Relaxed structures: Fm-3m Li2Se(110) on F-43m InP(110)

1 cell of Li2Se(110) on 1 of InP(110), with [1-10] along [1-10]; the film is strained by −1.1% and −1.1% in the plane and +0.6% along its normal. The learned potential PET-MAD placed the film on the substrate, for up to three pairs of terminations. DFT then relaxed up to 6 Å on each side of the interface, with the rest of the substrate held and the rest of the film rigid, and the same atoms of each slab alone.

The interface (11 In, 18 Li, 11 P and 9 Se atoms), relaxed in r2SCAN+rVV10:
49
Lattice="4.162 0 0 0 5.886 0 0 0 53.76" pbc="T T F"
P 2.079 4.235 6.869
In 4.16 5.468 7.53
In 2.084 2.93 9.089
P 0.002 1.466 9.189
P 2.082 4.383 11.223
In 0.002 5.865 11.283
P 0 1.472 13.329
In 2.081 2.943 13.329
In 0 0 15.41
P 2.081 4.415 15.41
P 0 1.472 17.491
In 2.081 2.943 17.491
In 0 0 19.572
P 2.081 4.415 19.572
P 0 1.472 21.653
In 2.081 2.943 21.653
P 2.076 4.409 23.74
In 4.157 5.879 23.717
P 4.153 1.484 25.784
In 2.071 2.945 25.833
In 4.15 5.721 27.693
P 2.07 4.299 27.977
Li 2.065 2.688 29.89
Se 4.147 1.172 30.075
Li 2.066 5.596 30.155
Li 4.145 2.624 32.176
Se 2.064 4.07 32.171
Li 4.145 5.548 32.175
Se 4.144 1.137 34.28
Li 2.062 2.614 34.281
Li 2.063 5.542 34.277
Li 4.144 2.606 36.398
Se 2.062 4.08 36.397
Li 4.143 5.554 36.397
Se 4.143 1.137 38.514
Li 2.062 2.611 38.514
Li 2.063 5.549 38.515
Li 4.144 2.606 40.632
Se 2.062 4.08 40.632
Li 4.143 5.554 40.631
Se 4.144 1.137 42.719
Li 2.064 2.61 42.735
Li 2.064 5.552 42.736
Li 4.146 2.579 44.843
Li 4.141 5.58 44.844
Se 2.065 4.08 44.879
Li 2.064 2.457 46.838
Li 2.066 5.7 46.843
Se 4.146 1.136 46.947

The strained slab of Fm-3m Li2Se(110) alone (18 Li and 9 Se atoms), relaxed in r2SCAN+rVV10:
27
Lattice="4.162 0 0 0 5.886 0 0 0 30.24" pbc="T T F"
Se 4.146 1.141 6.692
Li 2.063 2.47 6.799
Li 2.066 5.707 6.812
Li 4.145 2.583 8.786
Se 2.061 4.082 8.758
Li 4.143 5.577 8.79
Se 4.142 1.137 10.912
Li 2.06 2.613 10.899
Li 2.062 5.55 10.898
Li 4.141 2.606 12.999
Se 2.059 4.08 12.999
Li 4.14 5.554 12.999
Se 4.14 1.137 15.116
Li 2.059 2.611 15.116
Li 2.06 5.549 15.116
Li 4.141 2.606 17.233
Se 2.059 4.08 17.233
Li 4.14 5.554 17.233
Se 4.141 1.137 19.32
Li 2.061 2.61 19.337
Li 2.061 5.552 19.338
Li 4.143 2.579 21.444
Li 4.138 5.58 21.446
Se 2.062 4.08 21.481
Li 2.062 2.457 23.44
Li 2.063 5.7 23.445
Se 4.144 1.136 23.548
